Relaxed structures: Fm-3m Al(111) on R3m InGaZnO4(11-20)

14 cells of Al(111) on 2 of InGaZnO4(11-20), with [01-1] along [1-100]; the film is strained by +2.8% and −0.3% in the plane and −0.8% along its normal. The learned potential PET-MAD placed the film on the substrate, for up to three pairs of terminations. DFT then relaxed up to 6 Å on each side of the interface, with the rest of the substrate held and the rest of the film rigid, and the same atoms of each slab alone.

The interface (Al84Ga22In22O88Zn22), relaxed in r2SCAN+rVV10:
238
Lattice="5.7329 0 0 -1.911 17.1474 0 0 0 44.8" pbc="T T F"
O 3.889 4.18 7.251
O 3.836 7.833 7.281
O 0.067 12.754 7.251
O 0.014 16.407 7.281
O 0.313 2.14 7.361
O 1.783 5.733 7.394
O 2.224 10.713 7.361
O 3.694 14.306 7.394
In 1.935 3.436 7.508
Ga 3.629 6.018 7.522
In 3.846 12.01 7.508
Ga -0.193 14.592 7.522
Zn 0.366 0.28 7.62
Zn 2.277 8.854 7.62
O 2.913 2 8.921
In 4.801 3.05 8.922
O 1.027 8.067 8.889
Zn -0.905 8.566 8.903
O -0.908 10.573 8.921
In 0.979 11.623 8.922
O 2.938 16.641 8.889
Zn 1.006 17.14 8.903
Ga 0.924 6.088 9.003
Ga 2.835 14.662 9.003
O 4.77 6.097 9.066
O 0.949 14.671 9.066
O 0.88 4.138 9.235
O 2.791 12.712 9.235
O 3.788 4.095 10.645
O 3.869 8.072 10.615
O -0.034 12.669 10.645
O 0.047 16.645 10.615
O -0.022 1.939 10.651
In 1.912 2.963 10.678
Ga 3.816 6.053 10.682
O 1.916 6.177 10.66
Zn 1.932 8.552 10.671
O 1.889 10.513 10.651
In 3.823 11.536 10.678
Ga -0.006 14.627 10.682
O 3.827 14.751 10.66
Zn -1.89 17.125 10.671
Zn 2.867 0.006 12.308
O 2.867 1.974 12.308
In 4.777 3.033 12.308
O 0.956 4.107 12.308
Ga 0.956 6.055 12.308
O 4.777 6.074 12.308
O 0.956 8.024 12.308
Zn -0.956 8.58 12.308
O -0.956 10.547 12.308
In 0.956 11.607 12.308
O 2.867 12.68 12.308
O 0.955 14.647 12.308
Ga 2.867 14.629 12.308
O 2.867 16.597 12.308
Zn 0 0.006 13.963
O 0 1.974 13.963
In 1.911 3.033 13.963
O 3.822 4.107 13.963
O 1.911 6.074 13.963
Ga 3.822 6.055 13.963
O 3.822 8.024 13.963
Zn 1.911 8.58 13.963
O 1.911 10.547 13.963
In 3.822 11.607 13.963
O 0 12.68 13.963
Ga 0 14.629 13.963
O 3.822 14.647 13.963
O 0 16.597 13.963
Zn 2.867 0.006 15.618
O 2.867 1.974 15.618
In 4.777 3.033 15.618
O 0.956 4.107 15.618
Ga 0.956 6.055 15.618
O 4.777 6.074 15.618
O 0.956 8.024 15.618
Zn -0.956 8.58 15.618
O -0.956 10.547 15.618
In 0.956 11.607 15.618
O 2.867 12.68 15.618
O 0.955 14.647 15.618
Ga 2.867 14.629 15.618
O 2.867 16.597 15.618
Zn 0 0.006 17.273
O 0 1.974 17.273
In 1.911 3.033 17.273
O 3.822 4.107 17.273
O 1.911 6.074 17.273
Ga 3.822 6.055 17.273
O 3.822 8.024 17.273
Zn 1.911 8.58 17.273
O 1.911 10.547 17.273
In 3.822 11.607 17.273
O 0 12.68 17.273
Ga 0 14.629 17.273
O 3.822 14.647 17.273
O 0 16.597 17.273
Zn 2.867 0.006 18.927
O 2.867 1.974 18.927
In 4.777 3.033 18.927
O 0.956 4.107 18.927
Ga 0.956 6.055 18.927
O 4.777 6.074 18.927
O 0.956 8.024 18.927
Zn -0.956 8.58 18.927
O -0.956 10.547 18.927
In 0.956 11.607 18.927
O 2.867 12.68 18.927
O 0.955 14.647 18.927
Ga 2.867 14.629 18.927
O 2.867 16.597 18.927
Zn 1.952 8.573 20.539
O 1.9 10.526 20.504
In 3.793 11.604 20.522
O -0.046 12.716 20.503
Zn 5.709 0.004 20.602
O 0.022 1.983 20.64
In 1.935 3.045 20.598
O 3.867 4.091 20.648
O 1.951 6.027 20.572
Ga 3.859 6.043 20.59
O 3.843 8.01 20.59
Ga -0.019 14.657 20.577
O 3.802 14.65 20.598
O -0.004 16.607 20.631
O -0.998 10.56 22.112
In 0.899 11.637 22.051
O 4.89 6.127 22.206
O 1.03 8.002 22.199
Zn -0.839 8.619 22.15
O 2.834 12.62 22.205
O 0.926 14.557 22.244
O 2.905 1.969 22.28
In 4.826 3.034 22.322
O 1.034 4.119 22.343
Ga 1.087 6.058 22.274
Ga 2.857 14.543 22.264
O 2.796 16.505 22.251
Zn 0.891 17.14 22.336
O 1.699 10.429 23.585
Zn 1.992 8.51 23.828
In 3.718 11.462 23.822
O -0.002 1.841 23.904
In 1.982 2.996 23.934
Ga 4.184 6.174 23.934
O 2.237 6.311 23.854
O 4.019 8.4 23.931
O 0.045 12.429 23.892
O 3.897 14.412 23.882
Ga 0.12 14.451 23.947
Zn 3.617 16.983 23.907
O 3.982 4.173 23.999
O -0.123 16.523 23.978
Al 0.709 11.123 24.93
Al 4.318 9.105 25.585
Al -0.147 1.833 25.739
Al 2.17 6.495 25.727
Al 3.69 14.26 25.709
Al 4.08 4.124 25.835
Al -0.261 16.637 25.816
Al -0.47 6.571 26.255
Al 1.038 14.149 26.291
Al 2.49 16.606 26.277
Al 2.769 1.81 26.355
Al 1.059 4.194 26.358
Al 1.268 8.953 26.366
Al 2.762 11.768 26.388
Al 4.005 7.629 28.339
Al 0.019 0.275 28.442
Al 2.725 5.123 28.356
Al -0.468 14.999 28.363
Al 2.864 0.203 28.535
Al 1.331 2.682 28.53
Al 4.219 2.679 28.48
Al -0.244 5.134 28.542
Al 1.215 7.498 28.55
Al -0.277 10.032 28.453
Al 2.642 10.042 28.481
Al 1.057 12.489 28.485
Al 4.041 12.531 28.5
Al 2.482 14.936 28.503
Al 1.415 1.045 30.799
Al 4.281 1.045 30.799
Al -0.086 3.495 30.799
Al 2.78 3.495 30.799
Al 1.278 5.944 30.799
Al 4.145 5.944 30.799
Al -0.223 8.394 30.799
Al 2.643 8.394 30.799
Al 1.142 10.844 30.799
Al 4.008 10.844 30.799
Al -0.36 13.293 30.799
Al 2.507 13.293 30.799
Al 1.006 15.743 30.799
Al 3.872 15.743 30.799
Al -0.041 1.862 33.078
Al 2.825 1.862 33.078
Al 1.324 4.311 33.078
Al 4.19 4.311 33.078
Al -0.177 6.761 33.078
Al 2.689 6.761 33.078
Al 1.187 9.211 33.078
Al 4.054 9.211 33.078
Al -0.314 11.66 33.078
Al 2.552 11.66 33.078
Al 1.051 14.11 33.078
Al 3.917 14.11 33.078
Al -0.451 16.559 33.078
Al 2.416 16.559 33.078
Al 0.025 0.22 35.352
Al 2.891 0.22 35.352
Al 1.39 2.67 35.352
Al 4.256 2.67 35.352
Al -0.112 5.119 35.352
Al 2.755 5.119 35.352
Al 1.253 7.569 35.352
Al 4.12 7.569 35.352
Al -0.248 10.019 35.352
Al 2.618 10.019 35.352
Al 1.117 12.468 35.352
Al 3.983 12.468 35.352
Al -0.385 14.918 35.352
Al 2.481 14.918 35.352
Al 1.441 1.037 37.655
Al 4.308 1.037 37.655
Al -0.06 3.486 37.655
Al 2.806 3.486 37.655
Al 1.305 5.936 37.655
Al 4.171 5.936 37.655
Al -0.197 8.386 37.655
Al 2.67 8.386 37.655
Al 1.168 10.835 37.655
Al 4.035 10.835 37.655
Al -0.333 13.285 37.655
Al 2.533 13.285 37.655
Al 1.032 15.734 37.655
Al 3.898 15.734 37.655

The strained slab of Fm-3m Al(111) alone (Al84), relaxed in r2SCAN+rVV10:
84
Lattice="5.7329 0 0 -1.911 17.1474 0 0 0 25.6" pbc="T T F"
Al -0.111 1.892 7.005
Al 2.756 1.892 7.005
Al 1.254 4.342 7.005
Al 4.121 4.342 7.005
Al -0.247 6.792 7.005
Al 2.619 6.792 7.005
Al 1.118 9.241 7.005
Al 3.984 9.241 7.005
Al -0.384 11.691 7.005
Al 2.483 11.691 7.005
Al 0.981 14.14 7.005
Al 3.848 14.14 7.005
Al -0.52 16.59 7.005
Al 2.346 16.59 7.005
Al 2.837 0.234 9.339
Al 5.703 0.234 9.339
Al 1.335 2.684 9.339
Al 4.202 2.684 9.339
Al -0.166 5.134 9.339
Al 2.7 5.134 9.339
Al 1.199 7.583 9.339
Al 4.065 7.583 9.339
Al -0.303 10.033 9.339
Al 2.564 10.033 9.339
Al 1.062 12.483 9.339
Al 3.929 12.483 9.339
Al -0.439 14.932 9.339
Al 2.427 14.932 9.339
Al 1.404 1.039 11.659
Al 4.271 1.039 11.659
Al -0.097 3.489 11.659
Al 2.769 3.489 11.659
Al 1.268 5.938 11.659
Al 4.134 5.938 11.659
Al -0.233 8.388 11.659
Al 2.633 8.388 11.659
Al 1.131 10.838 11.659
Al 3.998 10.838 11.659
Al -0.37 13.287 11.659
Al 2.496 13.287 11.659
Al 0.995 15.737 11.659
Al 3.861 15.737 11.659
Al -0.052 1.856 13.939
Al 2.815 1.856 13.939
Al 1.313 4.305 13.939
Al 4.18 4.305 13.939
Al -0.188 6.755 13.939
Al 2.678 6.755 13.939
Al 1.177 9.204 13.939
Al 4.043 9.204 13.939
Al -0.325 11.654 13.939
Al 2.542 11.654 13.939
Al 1.04 14.104 13.939
Al 3.907 14.104 13.939
Al -0.461 16.553 13.939
Al 2.405 16.553 13.939
Al 0.014 0.214 16.213
Al 2.881 0.214 16.213
Al 1.379 2.664 16.213
Al 4.245 2.664 16.213
Al -0.123 5.113 16.213
Al 2.744 5.113 16.213
Al 1.242 7.563 16.213
Al 4.109 7.563 16.213
Al -0.259 10.012 16.213
Al 2.607 10.012 16.213
Al 1.106 12.462 16.213
Al 3.972 12.462 16.213
Al -0.396 14.912 16.213
Al 2.471 14.912 16.213
Al 1.431 1.03 18.516
Al 4.297 1.03 18.516
Al -0.071 3.48 18.516
Al 2.796 3.48 18.516
Al 1.294 5.93 18.516
Al 4.161 5.93 18.516
Al -0.207 8.379 18.516
Al 2.659 8.379 18.516
Al 1.158 10.829 18.516
Al 4.024 10.829 18.516
Al -0.344 13.279 18.516
Al 2.523 13.279 18.516
Al 1.021 15.728 18.516
Al 3.888 15.728 18.516
